Relaxed structures: Fm-3m Ir(100) on Fd-3m Si(100)

2 cells of Ir(100) on 1 of Si(100), with [010] along [011]; the film is strained by +0.2% and +0.2% in the plane and −0.1% along its normal. The learned potential PET-MAD placed the film on the substrate, for up to three pairs of terminations. DFT then relaxed up to 6 Å on each side of the interface, with the rest of the substrate held and the rest of the film rigid, and the same atoms of each slab alone.

The interface (H2Ir14Si17), relaxed in r2SCAN+rVV10:
33
Lattice="3.8403 0 0 0 3.8403 0 0 0 50.4" pbc="T T F"
H 1.923 1.659 7.292
H 1.915 3.691 8.442
Si 1.92 2.223 8.665
Si 3.839 1.895 9.956
Si 0 3.818 11.313
Si 1.92 0.002 12.669
Si 1.92 1.92 14.024
Si 0 1.92 15.381
Si 0 0 16.739
Si 1.92 0 18.097
Si 1.92 1.92 19.455
Si 0 1.92 20.812
Si 0 0 22.17
Si 1.92 0 23.528
Si 1.92 1.92 24.886
Si 0 1.92 26.253
Si 3.84 3.84 27.612
Si 1.919 0 28.939
Si 1.918 1.92 30.269
Ir 1.918 3.84 31.606
Ir 3.838 1.92 31.749
Ir 3.838 3.84 33.575
Ir 1.918 1.92 33.665
Ir 3.838 1.92 35.512
Ir 1.918 3.84 35.504
Ir 1.918 1.92 37.428
Ir 3.838 3.84 37.428
Ir 3.838 1.919 39.356
Ir 1.918 3.839 39.356
Ir 1.92 1.918 41.281
Ir 3.84 3.838 41.281
Ir 0.002 1.917 43.101
Ir 1.922 3.838 43.101

The strained slab of Fm-3m Ir(100) alone (Ir14), relaxed in r2SCAN+rVV10:
14
Lattice="3.8403 0 0 0 3.8403 0 0 0 25.6" pbc="T T F"
Ir 1.915 0.001 7.149
Ir 3.835 1.921 7.149
Ir 3.835 0.001 8.954
Ir 1.915 1.921 8.954
Ir 1.915 0.001 10.91
Ir 3.835 1.921 10.91
Ir 3.835 0.001 12.799
Ir 1.915 1.921 12.799
Ir 1.915 0 14.727
Ir 3.835 1.92 14.727
Ir 1.917 1.919 16.652
Ir 3.837 3.84 16.652
Ir 3.84 1.919 18.471
Ir 1.92 3.839 18.471
